Relaxed point defects in Ga10Si2O19 (Cmc21)

Each is one defect in a periodic cell, named by the atoms that it adds and removes. Nearby atoms may have rearranged, and its site needn't be the most stable one. Unless it was free, the lattice is the bulk crystal's, which may come from another functional.

One interstitial F atom (FGa40O76Si8, charge -1), loosely relaxed in r2SCAN:
125
Lattice="6.1185 0 7.7948 -6.1185 0 7.7948 3.0592 -15.3453 0" pbc="T T T"
O 0.01 -0.991 0.629
O 3.008 -12.658 0.693
Ga 1.574 -9.48 1.501
O -0.013 -3.165 2.018
F 3.236 -14.387 2.241
O 3.051 -10.49 2.218
Ga 3.072 -12.341 2.555
O -0.012 -10.218 2.617
Si 3.058 -7.394 2.897
O 1.607 -8.223 3.05
Ga 3.064 -4.295 3.046
O 1.578 -1.141 3.013
O -1.562 -1.009 2.968
O 1.554 -12.604 3.543
Si -0.001 -3.713 3.524
O 4.567 -12.495 3.604
Ga 0.02 -0.577 3.688
O -1.329 -4.692 3.78
O 1.342 -4.666 3.789
Ga 0.012 -8.697 3.987
Ga 3.058 -1.042 4.064
O 3.058 -6.622 4.419
O 6.094 -14.695 4.741
O -3.049 -2.77 4.73
O 3.09 -2.774 4.746
O -0.029 -2.495 4.654
O 0.02 -14.712 4.783
O 3.066 -14.594 4.894
O 0.007 -7.079 4.981
Ga 1.489 -13.515 5.255
Ga 4.631 -13.504 5.258
Ga -1.484 -5.883 5.389
Ga 1.49 -5.872 5.392
Ga 4.625 -5.88 5.391
O -0.02 -12.338 5.74
O 6.154 -12.356 5.767
O 6.076 -9.352 5.835
O 0.034 -9.35 5.833
O 3.052 -12.265 6.034
O -0.002 -4.869 6.147
Ga 0.001 -3.058 6.434
O -3.041 -5.14 6.494
O 3.041 -5.141 6.493
Ga -3.019 -3.226 6.495
Ga 3.032 -3.229 6.508
Si 0.005 -7.958 6.815
Si 6.11 -7.953 6.809
O -1.45 -7.135 6.945
O 7.672 -14.389 6.987
O -1.542 -14.339 7.002
O 1.487 -14.309 6.997
O 4.634 -14.319 6.986
Ga -0.001 -11.036 6.964
Ga 6.111 -11.033 6.967
O 1.449 -7.121 6.957
O 4.661 -7.118 6.953
Si -3.071 -11.514 7.331
O -4.545 -2.76 7.328
O 4.558 -2.769 7.339
O -1.512 -2.617 7.313
O 1.516 -2.627 7.314
Si 3.055 -11.619 7.498
O -1.728 -10.58 7.604
O 7.839 -10.554 7.59
O 1.711 -10.676 7.726
O 4.395 -10.668 7.72
Ga 3.063 -14.566 7.804
Ga 3.054 -6.653 7.885
Ga -3.059 -6.65 7.878
Ga -3.049 -14.553 8.001
Ga -0.027 -14.304 8.007
Ga 6.153 -14.307 7.989
O -0.001 -8.725 8.334
O 6.111 -8.717 8.334
O -3.064 -0.669 8.631
O 3.07 -0.679 8.603
O 3.061 -12.808 8.674
O -0.074 -12.585 8.74
O 6.168 -12.581 8.712
O 0.004 -0.781 8.679
O -3.059 -8.252 8.891
O 3.057 -8.269 8.89
Ga -4.532 -1.879 9.052
Ga 4.549 -1.872 9.055
Ga -1.574 -1.815 9.096
Ga 1.585 -1.813 9.093
Ga -1.581 -9.484 9.3
Ga 1.562 -9.469 9.317
Ga 4.555 -9.466 9.314
O -3.021 -3.061 9.542
O 3.041 -3.047 9.561
O -3.063 -5.987 9.727
O 3.063 -5.993 9.729
O 0.011 -3.082 9.866
O 3.06 -10.455 10.087
O 0.018 -10.21 10.414
Ga 3.063 -12.233 10.487
Ga -0.015 -12.132 10.507
Ga 6.142 -12.139 10.485
Si 3.059 -7.391 10.704
O -1.611 -8.223 10.845
Ga 3.071 -4.3 10.842
O -1.556 -0.977 10.823
O 1.582 -0.97 10.819
O 1.603 -8.21 10.855
O 4.516 -8.212 10.854
O 1.522 -12.718 11.284
O 4.607 -12.724 11.276
Si 0.008 -3.741 11.332
O -1.327 -4.696 11.56
O 1.344 -4.694 11.566
Ga 0.015 -0.778 11.67
Ga -0.014 -8.701 11.782
Ga 3.092 -1.035 11.851
O 3.059 -6.623 12.222
O 0.012 -2.54 12.502
O 3.068 -14.573 12.564
O -0.003 -7.089 12.779
Ga 1.499 -13.563 13.061
Ga 4.631 -13.559 13.06
Ga 1.492 -5.881 13.188
O 3.055 -12.196 13.67
O 0 -4.885 13.921
Ga 0.005 -3.096 14.322
O 1.452 -7.13 14.74

One interstitial F atom (FGa40O76Si8, charge +1), loosely relaxed in r2SCAN:
125
Lattice="6.1185 0 7.7948 -6.1185 0 7.7948 3.0592 -15.3453 0" pbc="T T T"
O 3.057 -12.822 0.815
O 0.023 -0.79 0.871
Ga 1.544 -9.532 1.558
O 0.014 -3.081 2.08
O 3.054 -10.5 2.285
Ga 3.056 -12.287 2.624
O -0.018 -10.262 2.633
O -1.531 -0.894 2.984
O 1.605 -8.322 3.148
Si 3.057 -7.545 3.114
O 1.555 -1.011 3.082
Ga 3.058 -3.88 3.421
O 1.53 -12.749 3.454
O 4.583 -12.737 3.457
Si 0.001 -3.741 3.543
O -1.326 -4.708 3.745
O 1.376 -4.647 3.843
Ga -0.008 -0.766 3.922
Ga -0.031 -8.763 4.031
Ga 3.063 -0.933 4.087
O 3.056 -6.748 4.584
O -3.06 -2.679 4.643
O -0.04 -2.548 4.719
O 0.002 -14.686 4.767
O 3.061 -14.575 4.832
O 6.12 -14.63 4.756
O 3.061 -2.659 4.873
O 0.034 -7.111 4.968
Ga 1.479 -13.532 5.233
Ga 4.626 -13.504 5.246
Ga -1.452 -5.93 5.313
Ga 1.487 -5.907 5.442
Ga 4.622 -5.908 5.443
O -0.002 -12.304 5.676
O 6.121 -12.295 5.684
O 0.01 -9.39 5.866
O 6.107 -9.387 5.868
O 3.066 -12.244 5.975
O -3.062 -4.932 6.231
O -0.028 -4.919 6.154
Ga -3.06 -2.965 6.424
O 3.054 -5.12 6.527
Ga -0.034 -3.142 6.527
Ga 3.06 -3.213 6.647
Si -0.003 -7.994 6.826
Si 6.114 -7.991 6.826
O -1.493 -7.218 6.849
O 4.627 -14.354 6.955
O 7.611 -14.357 6.951
O -1.482 -14.341 6.954
O 1.492 -14.341 6.956
Ga 0 -11.084 6.989
Ga 6.119 -11.075 6.995
O 1.427 -7.133 6.996
O 4.683 -7.132 6.997
O -4.575 -2.57 7.318
O -1.545 -2.569 7.319
Si 3.061 -11.601 7.449
O 1.49 -2.678 7.368
O 4.628 -2.681 7.372
Si -3.062 -11.614 7.453
O -1.726 -10.665 7.705
O 1.723 -10.653 7.697
O 4.397 -10.652 7.703
O 7.843 -10.66 7.709
O -3.064 -5.1 7.712
Ga -3.052 -14.588 7.77
Ga 3.058 -14.573 7.787
Ga -3.062 -6.935 7.824
Ga 3.054 -6.664 7.903
Ga 0.004 -14.302 8.002
Ga 6.121 -14.319 7.996
O -0.029 -8.727 8.364
O 6.14 -8.725 8.364
O 3.061 -12.803 8.613
O 3.063 -0.686 8.601
O 0 -12.57 8.681
O 6.12 -12.586 8.676
O -0.018 -0.786 8.666
O -3.056 -0.632 8.69
O 3.056 -8.268 8.915
O -3.061 -8.289 9.009
Ga -4.529 -1.807 9.128
Ga -1.582 -1.808 9.128
Ga 1.56 -1.807 9.105
Ga 4.564 -1.809 9.11
Ga 1.561 -9.482 9.315
Ga 4.552 -9.48 9.315
Ga -1.55 -9.536 9.352
O 3.06 -3.02 9.566
O 3.057 -6.004 9.736
O -3.057 -3.003 9.654
O -0.011 -3.082 9.875
F -3.059 -6.123 10.018
O 3.057 -10.463 10.074
Ga 3.062 -12.243 10.42
O 0.014 -10.259 10.43
Ga 0.007 -12.176 10.468
Ga 6.112 -12.179 10.458
Si 3.056 -7.422 10.694
Ga 3.059 -4.309 10.809
O 1.538 -0.892 10.776
O -1.613 -8.327 10.947
O 1.597 -8.24 10.868
O 4.515 -8.24 10.868
O -1.549 -1.009 10.876
O 4.577 -12.75 11.246
O 1.546 -12.738 11.253
Si -0.002 -3.743 11.338
O 1.326 -4.708 11.543
O -1.379 -4.648 11.635
Ga 0.016 -0.768 11.715
Ga 0.025 -8.764 11.828
Ga 3.062 -0.952 11.761
O 3.057 -6.637 12.212
O 0.04 -2.549 12.513
O 3.062 -14.586 12.641
O -0.039 -7.11 12.765
Ga 1.497 -13.507 13.038
Ga 4.641 -13.534 13.024
Ga 1.448 -5.931 13.11
O 3.052 -12.247 13.77
O 0.021 -4.921 13.947
Ga 0.031 -3.144 14.322
O 1.486 -7.217 14.646

One interstitial F atom (FGa40O76Si8, atomic moments summing to 0.9 μB), loosely relaxed in r2SCAN:
125
Lattice="6.1185 0 7.7948 -6.1185 0 7.7948 3.0592 -15.3453 0" pbc="T T T"
Ga 3.068 -14.562 0.216
O 0.009 -0.997 0.642
O 3.012 -12.672 0.696
Ga 1.574 -9.483 1.499
O -0.008 -3.161 2.015
O 3.051 -10.499 2.215
F 3.221 -14.395 2.25
Ga 3.071 -12.34 2.563
O -0.012 -10.214 2.622
Si 3.058 -7.396 2.892
O 1.608 -8.224 3.046
Ga 3.063 -4.322 3.029
O 1.594 -1.111 2.991
O -1.571 -1.007 2.958
Si 0.001 -3.718 3.524
O 1.554 -12.619 3.555
O 4.564 -12.519 3.614
Ga 0.022 -0.561 3.675
O -1.331 -4.682 3.771
O 1.343 -4.663 3.78
Ga 0.011 -8.684 3.979
Ga 3.064 -1.053 4.078
O 3.059 -6.609 4.409
O -0.016 -2.473 4.631
O -3.045 -2.777 4.727
O 3.085 -2.778 4.74
O 0.021 -14.727 4.796
O 6.097 -14.712 4.764
O 3.065 -14.611 4.913
O 0.006 -7.069 4.978
Ga 1.494 -13.52 5.268
Ga 4.628 -13.512 5.271
Ga -1.483 -5.877 5.387
Ga 1.49 -5.869 5.389
Ga 4.626 -5.879 5.386
O -0.018 -12.357 5.766
O 6.151 -12.375 5.795
O 0.033 -9.342 5.824
O 6.077 -9.346 5.825
O 3.052 -12.3 6.051
O -0.001 -4.842 6.131
Ga 0.005 -3.033 6.421
O -3.041 -5.139 6.494
O 3.041 -5.139 6.491
Ga -3.015 -3.238 6.491
Ga 3.03 -3.241 6.5
Si 0.005 -7.952 6.813
Si 6.111 -7.948 6.806
Ga -0.002 -11.004 6.945
Ga 6.109 -11.002 6.947
O -1.446 -7.125 6.943
O 4.664 -7.112 6.95
O -1.534 -14.37 7.011
O 4.643 -14.361 6.995
O 7.663 -14.412 7
O 1.474 -14.35 7.005
O 1.446 -7.113 6.956
Si -3.071 -11.521 7.338
O -4.541 -2.733 7.309
O 4.554 -2.737 7.321
O -1.516 -2.588 7.301
O 1.526 -2.594 7.304
Si 3.054 -11.624 7.506
O -1.729 -10.588 7.6
O 7.839 -10.565 7.587
O 1.71 -10.683 7.72
O 4.394 -10.676 7.714
Ga 3.061 -14.573 7.809
Ga -3.058 -6.66 7.873
Ga 3.056 -6.661 7.879
Ga -0.028 -14.259 8.028
Ga 6.152 -14.253 8.005
O -0.001 -8.737 8.324
O 6.11 -8.729 8.323
O 3.076 -0.646 8.65
O 3.059 -12.822 8.677
O 6.165 -12.562 8.737
O 0.005 -0.785 8.689
O -3.074 -0.647 8.668
O -0.074 -12.569 8.762
O -3.059 -8.259 8.887
O 3.057 -8.274 8.887
Ga -4.551 -1.915 9.052
Ga 4.571 -1.907 9.059
Ga -1.558 -1.838 9.1
Ga 1.564 -1.838 9.1
Ga -1.58 -9.488 9.298
Ga 1.562 -9.472 9.314
Ga 4.554 -9.469 9.311
O -3.023 -3.056 9.541
O 3.043 -3.038 9.561
O -3.063 -5.99 9.717
O 3.064 -5.992 9.719
O 0.009 -3.08 9.857
O 3.059 -10.466 10.078
O 0.017 -10.208 10.418
Ga 3.062 -12.238 10.492
Ga -0.017 -12.118 10.532
Ga 6.141 -12.124 10.512
Si 3.06 -7.391 10.699
O -1.611 -8.224 10.841
O 4.513 -8.212 10.85
Ga 3.068 -4.322 10.827
O -1.566 -0.963 10.809
O 1.593 -0.96 10.807
O 1.606 -8.21 10.851
O 1.521 -12.727 11.294
O 4.606 -12.736 11.286
Si 0.007 -3.743 11.327
O -1.329 -4.69 11.55
O 1.342 -4.688 11.556
Ga 0.014 -0.763 11.649
Ga -0.011 -8.69 11.773
Ga 3.09 -1.051 11.864
O 3.06 -6.606 12.21
O 0.01 -2.523 12.48
O 3.068 -14.586 12.584
O -0.002 -7.081 12.776
Ga 1.504 -13.564 13.07
Ga 4.626 -13.559 13.069
Ga 1.491 -5.877 13.184
O 3.057 -12.225 13.683
O -0.001 -4.866 13.907
Ga 0.005 -3.076 14.299
O 1.45 -7.124 14.737
